Relaxed surfaces of HfAlSi (Cmcm)

Miller indices refer to the conventional cell with roughly a = 3.9 Å, b = 14.5 Å, c = 3.8 Å. A slab's termination, or an adsorbate's site, needn't be the most stable one. Unless it was free, the lattice is the bulk crystal's, which may come from another functional.

A (010) slab (4 Al, 4 Hf and 4 Si atoms), relaxed in r2SCAN:
12
Lattice="3.7319 0 0 0 3.8408 0 0 0 27.3324" pbc="T T F"
Si 0.933 0 7.752
Hf 2.799 1.92 7.882
Al 2.799 0 10.107
Al 0.933 1.92 10.131
Hf 0.933 0 12.381
Si 2.799 1.92 12.76
Si 0.933 1.92 14.572
Hf 2.799 0 14.951
Al 0.933 0 17.226
Al 2.799 1.92 17.201
Hf 0.933 1.92 19.45
Si 2.799 0 19.581

A (021) slab (10 Al, 10 Hf and 10 Si atoms), relaxed in r2SCAN:
30
Lattice="3.8408 0 0 1.9204 8.0007 0 0 0 30.7044" pbc="T T F"
Si 3.841 5.25 7.669
Al 3.841 1.863 8.09
Hf 1.92 6.918 8.489
Hf 1.92 3.835 8.996
Al 1.92 0.866 9.535
Si 3.841 5.783 10.034
Si 3.841 3.307 10.81
Al 3.841 0.072 11.203
Hf 1.92 5.232 11.845
Hf 1.92 2.049 12.263
Al 3.841 7.217 12.875
Si 3.841 3.994 13.306
Si 3.841 1.536 14.1
Al 1.92 6.34 14.526
Hf 1.92 3.496 15.14
Hf 1.92 0.32 15.565
Al 3.841 5.477 16.178
Si 3.841 2.28 16.604
Si 1.92 7.823 17.398
Al 1.92 4.6 17.829
Hf 1.92 1.767 18.442
Hf 3.841 6.585 18.86
Al 3.841 3.744 19.502
Si 3.841 0.509 19.894
Si 1.92 6.034 20.67
Al 1.92 2.95 21.169
Hf 3.841 7.982 21.708
Hf 3.841 4.899 22.216
Al 3.841 1.953 22.614
Si 1.92 6.567 23.035

A (151) slab (24 Al, 24 Hf and 24 Si atoms), relaxed in r2SCAN:
72
Lattice="9.8591 0 0 1.6635 10.5805 0 0 0 26.6674" pbc="T T F"
Hf 4.313 2.65 8.272
Si 5.105 5.201 8.313
Hf 5.145 7.94 8.272
Si 5.937 10.491 8.313
Al 1.575 2.941 8.362
Al 2.406 8.231 8.362
Si 7.032 3.581 8.612
Si 7.863 8.871 8.612
Hf 6.656 0.953 8.987
Hf 7.487 6.243 8.987
Al 9.334 1.836 9.339
Al 9.675 4.565 9.293
Al 10.166 7.126 9.339
Al 10.507 9.855 9.293
Hf 1.95 0.251 9.877
Hf 2.782 5.542 9.877
Si 2.849 2.827 10.486
Si 3.681 8.117 10.486
Si 4.735 1.218 10.722
Si 5.567 6.509 10.722
Hf 5.362 3.861 10.872
Hf 6.194 9.151 10.872
Al 7.689 2.199 11.37
Al 8.084 4.834 11.398
Al 8.52 7.489 11.37
Al 8.915 10.124 11.398
Hf 0.553 3.12 11.851
Hf 1.385 8.41 11.851
Si 0.445 0.423 12.179
Si 1.277 5.713 12.179
Si 3.249 4.118 12.571
Si 4.08 9.408 12.571
Hf 3.099 1.411 12.81
Hf 3.931 6.701 12.81
Al 5.864 2.362 13.305
Al 6.696 7.653 13.305
Al 6.26 5.023 13.362
Al 7.092 10.314 13.362
Hf 8.193 0.685 13.857
Hf 9.025 5.975 13.857
Si 8.876 3.268 14.096
Si 9.707 8.558 14.096
Si 0.988 1.672 14.488
Si 1.82 6.963 14.488
Hf 1.712 4.266 14.817
Hf 2.544 9.556 14.817
Al 4.04 2.552 15.269
Al 4.435 5.187 15.298
Al 4.872 7.842 15.269
Al 5.267 10.477 15.298
Hf 6.762 3.525 15.796
Hf 7.594 8.815 15.796
Si 6.557 0.877 15.946
Si 7.389 6.167 15.946
Si 9.275 4.559 16.181
Si 10.107 9.85 16.181
Hf 9.342 1.844 16.79
Hf 10.174 7.134 16.79
Al 1.958 0.26 17.328
Al 2.79 5.55 17.328
Al 2.449 2.821 17.375
Al 3.281 8.111 17.375
Hf 4.637 1.143 17.681
Hf 5.469 6.433 17.681
Si 5.093 3.805 18.055
Si 5.924 9.095 18.055
Al 10.55 4.445 18.306
Al 11.381 9.735 18.306
Si 7.019 2.185 18.355
Hf 7.811 4.736 18.395
Si 7.851 7.475 18.355
Hf 8.643 10.026 18.395

A (131) slab (10 Al, 10 Hf and 10 Si atoms), relaxed in r2SCAN:
30
Lattice="5.3552 0 0 1.2233 8.1365 0 0 0 24.5772" pbc="T T F"
Si 3.454 6.132 7.463
Al 0.826 0.646 7.594
Al 3.556 0.692 7.615
Hf 4.804 3.454 7.707
Si 2.164 3.964 7.675
Hf 6.103 6.236 7.782
Hf 2.148 2.065 9.756
Si 0.803 4.683 9.899
Hf 3.475 4.975 10.041
Al 2.053 7.576 9.975
Al 4.728 7.61 9.961
Si 4.841 2.38 10.105
Hf 4.945 0.751 12.248
Si 3.551 3.296 12.187
Hf 0.872 3.636 12.329
Al 2.178 6.265 12.319
Al 4.862 6.258 12.258
Si 2.266 1.091 12.39
Si 0.976 2.007 14.472
Hf 3.566 7.548 14.536
Al 2.312 4.913 14.616
Al 4.987 4.947 14.602
Si 6.238 7.84 14.678
Hf 3.669 2.322 14.821
Hf 6.293 6.287 16.795
Si 3.653 0.423 16.902
Hf 1.013 0.933 16.87
Al 2.261 3.695 16.962
Al 4.991 3.741 16.983
Si 3.586 6.391 17.115
